Relaxed crystal structures

VMoO2 (Pc), relaxed in r2SCAN+U:
{"group": "Pc", "cell": {"a": 6.547, "b": 3.053, "c": 5.258, "beta": 106.36}, "sites": [["V", "2a", 0, 0.2474, 0], ["Mo", "2a", 0.4992, 0.2992, 0.5022], ["O", "2a", 0.162, 0.2367, 0.3845], ["O", "2a", 0.837, 0.2738, 0.6134]]}

V2Mo3O12 (Pbcn), relaxed in r2SCAN+U:
{"group": "Pbcn", "cell": {"a": 12.919, "b": 9.309, "c": 9.385}, "sites": [["V", "8d", 0.381, 0.2505, 0.4647], ["Mo", "4c", 0, 0.4751, 0.25], ["Mo", "8d", 0.3546, 0.3993, 0.121], ["O", "8d", 0.1413, 0.0878, 0.095], ["O", "8d", 0.0629, 0.3676, 0.1222], ["O", "8d", 0.26, 0.3235, 0.0097], ["O", "8d", 0.4074, 0.0866, 0.3336], ["O", "8d", 0.4759, 0.325, 0.0784], ["O", "8d", 0.3268, 0.3637, 0.3027]]}

VMoO5 (Pnma), relaxed in r2SCAN+U:
{"group": "Pnma", "cell": {"a": 7.446, "b": 6.798, "c": 8.137}, "sites": [["V", "4c", 0.1638, 0.25, 0.2375], ["Mo", "4c", 0.8756, 0.25, 0.8826], ["O", "4c", 0.6919, 0.25, 0.0173], ["O", "4c", 0.0701, 0.25, 0.0078], ["O", "8d", 0.1274, 0.5383, 0.2438], ["O", "4c", 0.3779, 0.25, 0.2029]]}

V2Mo3O12 (Pca21), relaxed in r2SCAN+U:
{"group": "Pca2_1", "cell": {"a": 9.31, "b": 12.675, "c": 9.466}, "sites": [["V", "4a", 0.1401, 0.1058, 0], ["V", "4a", 0.1421, 0.394, 0.2708], ["Mo", "4a", 0.0092, 0.3743, 0.931], ["Mo", "4a", 0.0098, 0.1259, 0.348], ["Mo", "4a", 0.2191, 0.7505, 0.1403], ["O", "4a", 0.0602, 0.0144, 0.8893], ["O", "4a", 0.0619, 0.4882, 0.3755], ["O", "4a", 0.0657, 0.2257, 0.9661], ["O", "4a", 0.0681, 0.2742, 0.3063], ["O", "4a", 0.1093, 0.6868, 0.2661], ["O", "4a", 0.1117, 0.8175, 0.0167], ["O", "4a", 0.1132, 0.0751, 0.1715], ["O", "4a", 0.1155, 0.4233, 0.0936], ["O", "4a", 0.167, 0.8432, 0.7256], ["O", "4a", 0.1728, 0.6552, 0.5573], ["O", "4a", 0.1778, 0.1102, 0.4661], ["O", "4a", 0.1804, 0.3922, 0.8033]]}

V2Mo3O12 (P21212), relaxed in r2SCAN+U:
{"group": "P2_12_12", "cell": {"a": 9.437, "b": 12.816, "c": 9.304}, "sites": [["Mo", "4c", 0.207, 0.3764, -0.0033], ["V", "4c", 0.2833, 0.6174, 0.4857], ["Mo", "2a", 0, 0, 0.2325], ["Mo", "2b", 0, 0.5, 0.7121], ["V", "4c", 0.8644, 0.3604, 0.1395], ["Mo", "4c", 0.6274, 0.6498, 0.3547], ["O", "4c", 0.8398, 0.1476, 0.8323], ["O", "4c", 0.6642, 0.8699, 0.6823], ["O", "4c", 0.8721, 0.064, 0.123], ["O", "4c", 0.6293, 0.9408, 0.3961], ["O", "4c", 0.7609, 0.2613, 0.0712], ["O", "4c", 0.7346, 0.7435, 0.4405], ["O", "4c", 0.0767, 0.4027, 0.8224], ["O", "4c", 0.4165, 0.5926, 0.6573], ["O", "4c", 0.8211, 0.4743, 0.0561], ["O", "4c", 0.6653, 0.5263, 0.4269], ["O", "4c", 0.0438, 0.3353, 0.1098], ["O", "4c", 0.4463, 0.678, 0.3815]]}

V2Mo3O12 (P1), relaxed in r2SCAN+U:
{"group": "P1", "cell": {"a": 9.265, "b": 9.265, "c": 9.464, "alpha": 118.02, "beta": 90.95, "gamma": 119.99}, "sites": [["V", "1a", 0, 0, 0], ["V", "1a", 0.0502, 0.9927, 0.5], ["V", "1a", 0.2759, 0.7207, 0.0042], ["V", "1a", 0.7737, 0.2742, 0.4964], ["Mo", "1a", 0.1502, 0.7706, 0.6727], ["Mo", "1a", 0.3766, 0.1998, 0.3293], ["Mo", "1a", 0.4937, 0.7139, 0.5019], ["Mo", "1a", 0.5581, 0.277, 0.9981], ["Mo", "1a", 0.6721, 0.7927, 0.1706], ["Mo", "1a", 0.8987, 0.2202, 0.8256], ["O", "1a", 0.0146, 0.8457, 0.8215], ["O", "1a", 0.0232, 0.1403, 0.677], ["O", "1a", 0.0844, 0.8445, 0.5338], ["O", "1a", 0.0912, 0.4967, 0.9593], ["O", "1a", 0.1904, 0.1422, 0.1655], ["O", "1a", 0.2304, 0.1423, 0.4636], ["O", "1a", 0.2553, 0.745, 0.8383], ["O", "1a", 0.2961, 0.9103, 0.1802], ["O", "1a", 0.3077, 0.7147, 0.5321], ["O", "1a", 0.3676, 0.0701, 0.8211], ["O", "1a", 0.4613, 0.7217, 0.0351], ["O", "1a", 0.4621, 0.4961, 0.4717], ["O", "1a", 0.5264, 0.2662, 0.1772], ["O", "1a", 0.5272, 0.7237, 0.3225], ["O", "1a", 0.5875, 0.2709, 0.4635], ["O", "1a", 0.593, 0.4956, 0.0293], ["O", "1a", 0.6822, 0.9252, 0.6829], ["O", "1a", 0.7423, 0.268, 0.961], ["O", "1a", 0.7508, 0.0785, 0.3218], ["O", "1a", 0.798, 0.2613, 0.6648], ["O", "1a", 0.8188, 0.8528, 0.0413], ["O", "1a", 0.8645, 0.8465, 0.334], ["O", "1a", 0.9624, 0.4953, 0.5368], ["O", "1a", 0.9767, 0.1568, 0.9754]]}

V2Mo3O12 (C2/c), relaxed in r2SCAN+U:
{"group": "C2/c", "cell": {"a": 15.965, "b": 9.26, "c": 9.691, "beta": 125.46}, "sites": [["V", "8f", 0.1406, 0.1099, 0.2564], ["Mo", "4e", 0, 0.5301, 0.25], ["Mo", "8f", 0.116, 0.2391, 0.5777], ["O", "8f", 0.033, 0.1965, 0.0997], ["O", "8f", 0.072, 0.3614, 0.7056], ["O", "8f", 0.0854, 0.4191, 0.4262], ["O", "8f", 0.133, 0.0726, 0.7086], ["O", "8f", 0.1536, 0.127, 0.4407], ["O", "8f", 0.2461, 0.1858, 0.2759]]}

V2MoO7 (Pa-3), relaxed in r2SCAN:
{"group": "Pa-3", "cell": {"a": 8.659}, "sites": [["V", "8c", 0.3826, 0.3826, 0.3826], ["Mo", "4a", 0, 0, 0], ["O", "4b", 0.5, 0.5, 0.5], ["O", "24d", 0.0634, 0.6947, 0.4055]]}

V2MoO7 (P-1), relaxed in r2SCAN+U:
{"group": "P-1", "cell": {"a": 3.769, "b": 10.202, "c": 10.755, "alpha": 66.21, "beta": 80.08, "gamma": 79.58}, "sites": [["V", "2i", 0.0254, 0.4782, 0.3673], ["V", "2i", 0.1148, 0.1554, 0.6251], ["V", "2i", 0.2948, 0.7951, 0.6135], ["Mo", "1a", 0, 0, 0], ["Mo", "2i", 0.191, 0.6363, 0.9858], ["O", "1d", 0.5, 0, 0], ["O", "2i", 0.0323, 0.3721, 0.5885], ["O", "2i", 0.0544, 0.0983, 0.7951], ["O", "2i", 0.1025, 0.8072, 0.9895], ["O", "2i", 0.132, 0.5465, 0.1943], ["O", "2i", 0.1719, 0.2537, 0.4069], ["O", "2i", 0.2136, 0.9576, 0.6198], ["O", "2i", 0.2514, 0.6924, 0.8043], ["O", "2i", 0.2913, 0.4156, 0.0001], ["O", "2i", 0.3661, 0.8364, 0.4244], ["O", "2i", 0.3995, 0.5621, 0.6195]]}

V2MoO7 (P213), relaxed in r2SCAN+U:
{"group": "P2_13", "cell": {"a": 8.725}, "sites": [["V", "4a", 0.9896, 0.9896, 0.9896], ["V", "4a", 0.3786, 0.3786, 0.3786], ["Mo", "4a", 0.6202, 0.6202, 0.6202], ["O", "4a", 0.5001, 0.5001, 0.5001], ["O", "12b", 0.1975, 0.3956, 0.4405], ["O", "12b", 0.8123, 0.5947, 0.5691]]}
